Relaxed structures from a DFT study of B on Ge's site at the Lomer edge dislocation in Ge (Fd-3m)

They can include metastable forms and reference structures, such as a clean host or a free molecule. Learned potentials proposed many of the starting structures, and made any amorphous part.

The defect in the dipole's cell (BGe559, charge -1), relaxed in r2SCAN:
560
Lattice="19.962 -20.1924 -2.0262 19.9653 20.1924 1.9898 0 0 16.0607" pbc="T T T"
Ge 20.033 -18.037 -0.016
Ge 18.153 -16.555 -0.016
Ge 22.142 -16.593 -0.021
Ge 20.487 -12.27 -0.019
Ge 24.499 -12.268 -0.023
Ge 16.581 -12.216 -0.014
Ge 12.655 -12.09 -0.013
Ge 10.643 -10.766 -0.01
Ge 14.658 -10.767 -0.016
Ge 18.554 -10.795 -0.016
Ge 22.497 -10.817 -0.021
Ge 26.568 -10.843 -0.025
Ge 8.648 -6.774 -0.008
Ge 12.643 -6.772 -0.012
Ge 16.52 -6.609 -0.014
Ge 20.399 -6.488 -0.018
Ge 24.443 -6.429 -0.014
Ge 28.561 -6.296 -0.025
Ge 32.658 -6.301 -0.029
Ge 10.644 -5.475 -0.01
Ge 6.784 -5.265 -0.008
Ge 14.507 -5.265 -0.012
Ge 18.357 -5.057 -0.017
Ge 22.34 -5.027 -0.017
Ge 26.417 -4.921 -0.004
Ge 34.814 -4.948 -0.027
Ge 30.61 -4.765 -0.024
Ge 9.399 -1.31 -0.01
Ge 11.892 -1.311 -0.011
Ge 5.633 -0.822 -0.004
Ge 15.657 -0.821 -0.015
Ge 1.599 -0.746 -0.002
Ge 19.693 -0.745 -0.017
Ge 23.739 -0.688 -0.017
Ge 37.482 -0.691 -0.035
Ge 27.852 -0.551 -0.017
Ge 33.37 -0.551 -0.026
Ge 19.654 -19.447 1.989
Ge 22.329 -15.157 1.987
Ge 18.348 -15.135 1.99
Ge 20.388 -13.7 1.988
Ge 24.421 -13.737 1.984
Ge 16.509 -13.588 1.994
Ge 10.645 -9.429 1.997
Ge 14.66 -9.428 1.994
Ge 18.558 -9.4 1.992
Ge 22.502 -9.363 1.986
Ge 26.572 -9.336 1.983
Ge 30.609 -9.33 1.979
Ge 8.632 -8.105 1.999
Ge 12.656 -8.103 1.996
Ge 16.584 -7.981 1.993
Ge 20.487 -7.918 1.989
Ge 24.504 -7.909 1.986
Ge 28.585 -7.817 1.982
Ge 10.645 -4.173 1.998
Ge 6.87 -3.903 2
Ge 14.423 -3.903 1.996
Ge 18.178 -3.638 1.991
Ge 22.169 -3.591 1.989
Ge 34.936 -3.482 1.981
Ge 26.31 -3.441 2.009
Ge 30.604 -3.219 1.977
Ge 8.873 -2.598 1.998
Ge 12.418 -2.6 1.997
Ge 5.189 -2.22 2.003
Ge 16.102 -2.219 1.992
Ge 20.057 -2.153 1.991
Ge 24.086 -2.101 1.993
Ge 37.136 -2.11 1.973
Ge 32.959 -1.96 1.988
Ge 28.277 -1.883 2.041
Ge 8.271 1.972 2.001
Ge 13.019 1.972 1.994
Ge 4.098 2.112 2.006
Ge 17.194 2.113 1.991
Ge 21.221 2.157 1.99
Ge 25.177 2.225 2
Ge 36.04 2.215 1.982
Ge 32.342 2.559 2.033
Ge 10.644 3.24 1.998
Ge 6.298 3.496 2.001
Ge 14.991 3.495 1.995
Ge 19.111 3.6 1.992
Ge 23.1 3.64 1.987
Ge 26.909 3.852 2.013
Ge 34.343 3.879 1.995
Ge 30.577 4.143 1.999
Ge 8.62 7.831 2
Ge 12.673 7.83 1.997
Ge 16.756 7.921 1.993
Ge 20.77 7.92 1.989
Ge 24.674 7.974 1.985
Ge 28.599 8.099 1.985
Ge 10.646 9.339 1.998
Ge 14.686 9.346 1.996
Ge 18.758 9.37 1.992
Ge 22.701 9.396 1.984
Ge 26.596 9.423 1.984
Ge 24.737 13.584 1.984
Ge 16.826 13.745 1.995
Ge 20.86 13.7 1.989
Ge 22.899 15.134 1.987
Ge 18.919 15.16 1.991
Ge 28.883 2.477 2.221
Ge 20.033 -18.037 3.994
Ge 18.153 -16.555 3.995
Ge 22.142 -16.593 3.993
Ge 20.486 -12.27 3.996
Ge 24.499 -12.268 3.991
Ge 16.581 -12.216 4
Ge 12.655 -12.09 4.004
Ge 10.643 -10.766 4.005
Ge 14.658 -10.767 4.003
Ge 18.554 -10.796 3.999
Ge 22.497 -10.818 3.993
Ge 26.568 -10.843 3.989
Ge 8.648 -6.774 4.007
Ge 12.643 -6.772 4.003
Ge 16.519 -6.609 4.002
Ge 20.397 -6.489 3.996
Ge 24.436 -6.439 3.992
Ge 28.564 -6.294 3.988
Ge 32.656 -6.299 3.986
Ge 10.644 -5.475 4.005
Ge 6.784 -5.265 4.007
Ge 14.507 -5.265 4.003
Ge 18.356 -5.058 3.998
Ge 22.338 -5.03 3.995
Ge 34.815 -4.952 3.983
Ge 26.408 -4.938 3.991
Ge 30.612 -4.756 3.987
Ge 9.398 -1.309 4.005
Ge 11.893 -1.31 4.005
Ge 5.628 -0.822 4.011
Ge 15.663 -0.82 4
Ge 1.585 -0.744 4.013
Ge 19.708 -0.742 3.998
Ge 23.782 -0.673 3.995
Ge 37.442 -0.685 3.979
Ge 33.244 -0.493 3.983
Ge 28.078 -0.29 3.99
Ge 7.86 0.555 4.009
Ge 13.43 0.555 4.002
Ge 3.749 0.693 4.013
Ge 17.542 0.695 3.998
Ge 21.601 0.748 3.995
Ge 25.681 0.828 3.993
Ge 35.542 0.82 3.981
Ge 31.537 1.28 3.987
B 29.353 1.378 3.987
Ge 10.646 4.777 4.005
Ge 6.433 4.96 4.009
Ge 14.858 4.959 4.002
Ge 18.926 5.035 3.998
Ge 22.907 5.057 3.995
Ge 26.751 5.251 3.989
Ge 34.463 5.26 3.985
Ge 30.619 5.471 3.987
Ge 8.592 6.31 4.007
Ge 12.698 6.309 4.004
Ge 16.832 6.453 4.001
Ge 20.868 6.491 3.997
Ge 24.747 6.604 3.991
Ge 28.615 6.762 3.989
Ge 32.606 6.777 3.985
Ge 18.757 10.823 3.999
Ge 22.699 10.791 3.993
Ge 26.594 10.764 3.991
Ge 14.685 10.852 4.003
Ge 24.67 12.212 3.991
Ge 16.754 12.275 4.001
Ge 20.769 12.271 3.996
Ge 12.672 12.371 4.005
Ge 19.094 16.596 3.999
Ge 23.08 16.553 3.995
Ge 21.2 18.037 3.995
Ge 28.884 2.476 5.753
Ge 28.276 -1.883 5.94
Ge 32.342 2.559 5.941
Ge 19.675 -19.445 6.003
Ge 22.328 -15.157 6.001
Ge 18.344 -15.136 6.003
Ge 20.385 -13.7 6.002
Ge 24.42 -13.737 5.998
Ge 16.498 -13.596 6.002
Ge 10.645 -9.43 6.012
Ge 14.66 -9.427 6.011
Ge 18.558 -9.4 6.007
Ge 22.502 -9.363 6
Ge 26.572 -9.336 5.996
Ge 30.609 -9.33 5.994
Ge 8.632 -8.105 6.015
Ge 12.656 -8.104 6.011
Ge 16.585 -7.981 6.01
Ge 20.487 -7.918 6.004
Ge 24.504 -7.909 5.997
Ge 28.585 -7.817 5.994
Ge 10.645 -4.174 6.013
Ge 6.87 -3.903 6.015
Ge 14.423 -3.903 6.011
Ge 18.178 -3.639 6.005
Ge 22.168 -3.591 6
Ge 34.936 -3.482 5.986
Ge 26.31 -3.441 5.972
Ge 30.604 -3.219 5.997
Ge 8.873 -2.598 6.013
Ge 12.418 -2.6 6.012
Ge 5.189 -2.22 6.018
Ge 16.102 -2.219 6.008
Ge 20.057 -2.154 6.005
Ge 24.086 -2.101 5.996
Ge 37.136 -2.111 5.986
Ge 32.959 -1.96 5.979
Ge 8.271 1.972 6.016
Ge 13.02 1.972 6.009
Ge 4.098 2.112 6.019
Ge 17.194 2.114 6.005
Ge 21.222 2.157 6
Ge 25.177 2.225 5.986
Ge 36.04 2.216 5.981
Ge 10.644 3.24 6.013
Ge 6.298 3.496 6.016
Ge 14.991 3.495 6.009
Ge 19.111 3.6 6.005
Ge 23.101 3.64 6.003
Ge 26.91 3.852 5.965
Ge 34.343 3.879 5.975
Ge 30.577 4.143 5.975
Ge 8.62 7.831 6.014
Ge 12.673 7.83 6.012
Ge 16.756 7.921 6.008
Ge 20.77 7.92 6.003
Ge 24.674 7.974 5.998
Ge 28.599 8.098 5.993
Ge 10.646 9.339 6.013
Ge 14.686 9.346 6.01
Ge 18.758 9.37 6.007
Ge 22.701 9.396 6.001
Ge 26.596 9.423 5.998
Ge 24.737 13.583 5.999
Ge 16.827 13.743 6.009
Ge 20.86 13.7 6.004
Ge 22.899 15.133 6.002
Ge 18.919 15.159 6.005
Ge 29.35 1.339 7.911
Ge 20.04 -18.036 8.011
Ge 18.161 -16.552 8.012
Ge 22.146 -16.591 8.009
Ge 20.485 -12.271 8.01
Ge 24.498 -12.269 8.006
Ge 16.577 -12.222 8.011
Ge 12.648 -12.106 8.01
Ge 10.643 -10.769 8.018
Ge 14.65 -10.777 8.013
Ge 18.55 -10.799 8.012
Ge 22.496 -10.818 8.007
Ge 26.568 -10.843 8.004
Ge 8.648 -6.775 8.023
Ge 12.643 -6.773 8.019
Ge 16.519 -6.61 8.018
Ge 20.398 -6.489 8.01
Ge 24.442 -6.429 7.997
Ge 28.561 -6.296 8.001
Ge 32.658 -6.301 8
Ge 10.644 -5.476 8.021
Ge 6.784 -5.266 8.023
Ge 14.507 -5.266 8.018
Ge 18.356 -5.058 8.014
Ge 22.339 -5.028 8.007
Ge 26.417 -4.921 7.985
Ge 34.814 -4.949 7.994
Ge 30.61 -4.765 7.997
Ge 9.399 -1.31 8.021
Ge 11.892 -1.31 8.02
Ge 5.633 -0.822 8.026
Ge 15.657 -0.82 8.014
Ge 1.599 -0.746 8.027
Ge 19.693 -0.745 8.012
Ge 23.74 -0.687 8.006
Ge 37.482 -0.691 7.993
Ge 27.852 -0.551 7.998
Ge 33.37 -0.551 7.992
Ge 7.863 0.555 8.024
Ge 13.427 0.556 8.017
Ge 3.756 0.694 8.027
Ge 17.534 0.695 8.013
Ge 21.578 0.748 8.008
Ge 25.618 0.826 7.997
Ge 35.602 0.821 7.992
Ge 31.839 1.319 7.984
Ge 10.646 4.777 8.02
Ge 6.433 4.96 8.024
Ge 14.859 4.959 8.017
Ge 18.927 5.035 8.012
Ge 22.908 5.056 8.008
Ge 26.776 5.229 7.973
Ge 34.451 5.245 7.985
Ge 30.59 5.448 7.983
Ge 8.592 6.31 8.021
Ge 12.698 6.309 8.019
Ge 16.833 6.453 8.015
Ge 20.869 6.492 8.012
Ge 24.761 6.585 7.992
Ge 28.61 6.769 8.002
Ge 32.588 6.753 7.989
Ge 18.757 10.823 8.014
Ge 22.699 10.791 8.008
Ge 26.594 10.763 8.005
Ge 14.685 10.852 8.018
Ge 24.67 12.211 8.006
Ge 16.755 12.275 8.016
Ge 20.768 12.271 8.011
Ge 12.672 12.371 8.018
Ge 19.094 16.595 8.012
Ge 23.08 16.552 8.01
Ge 21.2 18.037 8.01
Ge 19.678 -19.444 10.019
Ge 22.33 -15.156 10.017
Ge 18.349 -15.134 10.021
Ge 20.388 -13.698 10.019
Ge 24.421 -13.736 10.014
Ge 16.509 -13.587 10.024
Ge 10.645 -9.434 10.028
Ge 14.655 -9.437 10.024
Ge 18.555 -9.404 10.021
Ge 22.503 -9.36 10.012
Ge 26.571 -9.337 10.011
Ge 30.608 -9.33 10.009
Ge 8.632 -8.109 10.029
Ge 12.655 -8.106 10.026
Ge 16.58 -7.987 10.023
Ge 20.485 -7.92 10.018
Ge 24.506 -7.904 10.007
Ge 28.582 -7.819 10.008
Ge 10.645 -4.173 10.028
Ge 6.87 -3.904 10.03
Ge 14.422 -3.903 10.026
Ge 18.175 -3.639 10.02
Ge 22.16 -3.595 10.016
Ge 26.277 -3.485 10.011
Ge 34.946 -3.491 10.006
Ge 30.61 -3.235 10.01
Ge 8.873 -2.598 10.028
Ge 12.418 -2.6 10.027
Ge 5.191 -2.22 10.033
Ge 16.1 -2.218 10.022
Ge 20.051 -2.153 10.02
Ge 24.075 -2.105 10.015
Ge 37.144 -2.11 10.001
Ge 28.245 -1.959 10.011
Ge 32.975 -1.965 10.004
Ge 8.273 1.972 10.031
Ge 13.018 1.972 10.024
Ge 4.101 2.113 10.035
Ge 17.19 2.113 10.02
Ge 21.214 2.156 10.017
Ge 25.166 2.217 10.009
Ge 36.052 2.218 10.001
Ge 28.837 2.59 9.97
Ge 32.373 2.591 10.001
Ge 10.644 3.24 10.028
Ge 6.3 3.497 10.031
Ge 14.989 3.496 10.025
Ge 19.107 3.601 10.02
Ge 23.092 3.64 10.017
Ge 26.843 3.904 10.005
Ge 34.372 3.9 10.005
Ge 30.603 4.169 10.004
Ge 8.62 7.831 10.029
Ge 12.673 7.829 10.026
Ge 16.757 7.921 10.023
Ge 20.771 7.919 10.018
Ge 24.681 7.962 10.003
Ge 28.598 8.098 10.01
Ge 10.646 9.339 10.027
Ge 14.687 9.346 10.025
Ge 18.759 9.37 10.022
Ge 22.708 9.388 10.011
Ge 26.595 9.422 10.012
Ge 24.737 13.583 10.014
Ge 16.826 13.745 10.022
Ge 20.861 13.699 10.02
Ge 22.899 15.134 10.017
Ge 18.919 15.159 10.02
Ge 20.041 -18.036 12.028
Ge 18.161 -16.552 12.029
Ge 22.147 -16.591 12.025
Ge 20.488 -12.268 12.027
Ge 24.499 -12.268 12.022
Ge 16.577 -12.221 12.036
Ge 12.648 -12.105 12.042
Ge 10.643 -10.769 12.037
Ge 14.651 -10.776 12.035
Ge 18.551 -10.798 12.032
Ge 22.499 -10.812 12.024
Ge 26.567 -10.842 12.02
Ge 8.648 -6.775 12.036
Ge 12.642 -6.774 12.033
Ge 16.518 -6.611 12.029
Ge 20.395 -6.491 12.025
Ge 24.431 -6.445 12.022
Ge 28.559 -6.302 12.018
Ge 32.66 -6.305 12.016
Ge 10.644 -5.476 12.035
Ge 6.784 -5.266 12.037
Ge 14.506 -5.266 12.033
Ge 18.354 -5.059 12.027
Ge 22.335 -5.03 12.024
Ge 34.817 -4.954 12.013
Ge 26.402 -4.948 12.021
Ge 30.61 -4.77 12.017
Ge 9.399 -1.31 12.036
Ge 11.892 -1.31 12.035
Ge 5.634 -0.822 12.041
Ge 15.656 -0.821 12.03
Ge 1.601 -0.746 12.043
Ge 19.69 -0.745 12.028
Ge 23.733 -0.691 12.025
Ge 37.487 -0.692 12.01
Ge 27.836 -0.552 12.021
Ge 33.38 -0.552 12.014
Ge 7.863 0.556 12.039
Ge 13.426 0.556 12.032
Ge 3.758 0.694 12.043
Ge 17.532 0.696 12.028
Ge 21.574 0.749 12.025
Ge 25.608 0.827 12.023
Ge 35.61 0.823 12.012
Ge 29.356 1.323 12.018
Ge 31.847 1.316 12.017
Ge 10.645 4.778 12.036
Ge 6.434 4.96 12.039
Ge 14.858 4.959 12.032
Ge 18.925 5.035 12.028
Ge 22.906 5.055 12.025
Ge 26.753 5.258 12.019
Ge 34.464 5.259 12.016
Ge 30.604 5.463 12.018
Ge 8.592 6.311 12.037
Ge 12.698 6.31 12.034
Ge 16.832 6.454 12.031
Ge 20.867 6.492 12.027
Ge 24.744 6.604 12.021
Ge 28.612 6.77 12.019
Ge 32.599 6.766 12.016
Ge 18.757 10.823 12.029
Ge 22.704 10.782 12.023
Ge 26.593 10.761 12.021
Ge 14.686 10.851 12.033
Ge 24.67 12.21 12.021
Ge 16.755 12.276 12.03
Ge 20.773 12.266 12.025
Ge 12.672 12.37 12.033
Ge 19.099 16.594 12.028
Ge 23.082 16.552 12.025
Ge 21.204 18.038 12.025
Ge 19.675 -19.445 14.036
Ge 22.328 -15.157 14.033
Ge 18.345 -15.135 14.038
Ge 20.386 -13.699 14.034
Ge 24.42 -13.736 14.03
Ge 16.499 -13.596 14.046
Ge 10.645 -9.43 14.043
Ge 14.661 -9.427 14.038
Ge 18.559 -9.399 14.038
Ge 22.505 -9.359 14.035
Ge 26.571 -9.337 14.029
Ge 30.608 -9.33 14.026
Ge 8.632 -8.105 14.045
Ge 12.656 -8.104 14.041
Ge 16.585 -7.98 14.038
Ge 20.488 -7.917 14.035
Ge 24.507 -7.904 14.036
Ge 28.583 -7.818 14.029
Ge 10.645 -4.174 14.043
Ge 6.87 -3.904 14.044
Ge 14.422 -3.904 14.041
Ge 18.174 -3.641 14.035
Ge 22.16 -3.596 14.033
Ge 26.277 -3.485 14.03
Ge 34.946 -3.491 14.022
Ge 30.609 -3.235 14.025
Ge 8.873 -2.599 14.043
Ge 12.418 -2.6 14.042
Ge 5.191 -2.22 14.048
Ge 16.1 -2.219 14.038
Ge 20.051 -2.154 14.036
Ge 24.075 -2.106 14.035
Ge 37.145 -2.11 14.017
Ge 28.245 -1.959 14.031
Ge 32.975 -1.965 14.023
Ge 8.273 1.972 14.047
Ge 13.018 1.972 14.04
Ge 17.19 2.113 14.037
Ge 21.213 2.156 14.035
Ge 25.166 2.217 14.037
Ge 36.052 2.218 14.023
Ge 32.373 2.591 14.034
Ge 10.644 3.241 14.044
Ge 6.3 3.497 14.047
Ge 14.989 3.496 14.04
Ge 19.107 3.601 14.037
Ge 23.092 3.64 14.034
Ge 26.843 3.904 14.033
Ge 34.372 3.9 14.026
Ge 30.603 4.169 14.031
Ge 8.619 7.831 14.045
Ge 12.672 7.83 14.042
Ge 16.757 7.921 14.039
Ge 20.771 7.92 14.034
Ge 24.681 7.963 14.04
Ge 28.598 8.098 14.029
Ge 10.645 9.34 14.043
Ge 14.687 9.346 14.041
Ge 18.759 9.371 14.037
Ge 22.707 9.389 14.035
Ge 26.595 9.422 14.03
Ge 24.737 13.582 14.029
Ge 16.828 13.742 14.039
Ge 20.862 13.698 14.033
Ge 22.9 15.133 14.032
Ge 18.921 15.158 14.034
Ge 4.101 2.113 14.051
Ge 28.837 2.59 14.065
Ge 13.427 0.555 16.047
Ge 17.534 0.695 16.044
Ge 21.578 0.748 16.042
Ge 25.618 0.826 16.05
Ge 35.602 0.82 16.031
Ge 14.859 4.959 16.048
Ge 18.927 5.035 16.044
Ge 22.907 5.056 16.042
Ge 34.452 5.245 16.046
Ge 12.698 6.31 16.05
Ge 16.833 6.453 16.047
Ge 20.868 6.492 16.042
Ge 28.61 6.769 16.037
Ge 32.588 6.753 16.042
Ge 18.756 10.824 16.045
Ge 22.698 10.792 16.038
Ge 26.594 10.764 16.037
Ge 14.685 10.851 16.049
Ge 24.67 12.212 16.037
Ge 16.754 12.276 16.048
Ge 20.768 12.271 16.041
Ge 19.099 16.593 16.043
Ge 23.082 16.552 16.04
Ge 21.204 18.037 16.04
Ge 7.863 0.555 16.054
Ge 3.756 0.694 16.058
Ge 29.35 1.339 16.125
Ge 31.839 1.318 16.051
Ge 10.645 4.777 16.051
Ge 6.433 4.96 16.055
Ge 26.776 5.23 16.066
Ge 30.59 5.449 16.052
Ge 8.592 6.311 16.052
Ge 24.761 6.585 16.051
Ge 12.672 12.37 16.051
